Relaxed crystal structures

Li5NbO5 (C2/m), relaxed in r2SCAN+rVV10:
{"group": "C2/m", "cell": {"a": 9.632, "b": 4.005, "c": 5.771, "beta": 108.75}, "sites": [["Li", "2a", 0, 0, 0], ["Li", "4i", 0.2883, 0, 0.1557], ["Li", "4i", 0.3096, 0, 0.6393], ["Nb", "2c", 0, 0, 0.5], ["O", "2d", 0, 0.5, 0.5], ["O", "4i", 0.1468, 0, 0.3263], ["O", "4i", 0.1579, 0, 0.8188]]}

PbNb2O6 (P-31m), relaxed in r2SCAN+rVV10:
{"group": "P-31m", "cell": {"a": 5.321, "c": 5.232}, "sites": [["Pb", "1a", 0, 0, 0], ["Nb", "2d", "1/3", "2/3", 0.5], ["O", "6k", 0.384, 0, 0.29]]}

BiGeNbO6 (P312), relaxed in r2SCAN+rVV10:
{"group": "P312", "cell": {"a": 5.152, "c": 4.93}, "sites": [["Bi", "1a", 0, 0, 0], ["Ge", "1d", "1/3", "2/3", 0.5], ["Nb", "1f", "2/3", "1/3", 0.5], ["O", "6l", 0.3668, 0.9869, 0.2845]]}

BiNbO4 (C2/c), relaxed in r2SCAN+rVV10:
{"group": "I2/c", "cell": {"a": 5.509, "b": 11.197, "c": 5.089, "beta": 95.36}, "sites": [["Bi", "4e", 0, 0.6348, 0.25], ["Nb", "4e", 0, 0.0993, 0.25], ["O", "8f", 0.2308, 0.0319, 0.0288], ["O", "8f", 0.1529, 0.2083, 0.4916]]}

LiNbO3 (R3c), relaxed in r2SCAN+rVV10:
{"group": "R3c", "cell": {"a": 5.116, "c": 13.839}, "sites": [["Li", "6a", 0, 0, 0.2806], ["Nb", "6a", 0, 0, -0.0016], ["O", "18b", 0.0427, 0.3443, 0.0616]]}

Ba2NbSbO6 (R3), relaxed in r2SCAN+rVV10:
{"group": "R3", "cell": {"a": 5.986, "c": 15.406}, "sites": [["Sb", "3a", 0, 0, 0.025], ["Nb", "3a", 0, 0, 0.5127], ["Ba", "3a", 0, 0, 0.2688], ["Ba", "3a", 0, 0, 0.7746], ["O", "9b", 0.2105, 0.8682, 0.0899], ["O", "9b", 0.7636, 0.1225, 0.9049]]}

BiNbO4 (Cc), relaxed in r2SCAN+rVV10:
{"group": "Cc", "cell": {"a": 12.111, "b": 4.948, "c": 5.66, "beta": 100.89}, "sites": [["Nb", "4a", 0.25, 0.2579, 0.04], ["Bi", "4a", -0.0044, 0.2762, 0.2658], ["O", "4a", 0.2035, -0.0123, 0.7493], ["O", "4a", 0.8119, 0.022, 0.2727], ["O", "4a", 0.1015, 0.4144, 0.9601], ["O", "4a", 0.9068, 0.5887, 0.0557]]}

GaNbO4 (P2/c), relaxed in r2SCAN+rVV10:
{"group": "P2/c", "cell": {"a": 4.604, "b": 5.557, "c": 4.938, "beta": 88.98}, "sites": [["Ga", "2f", 0.5, 0.6663, 0.25], ["Nb", "2e", 0, 0.1859, 0.25], ["O", "4g", 0.2291, 0.8873, 0.4205], ["O", "4g", 0.271, 0.3876, 0.4233]]}
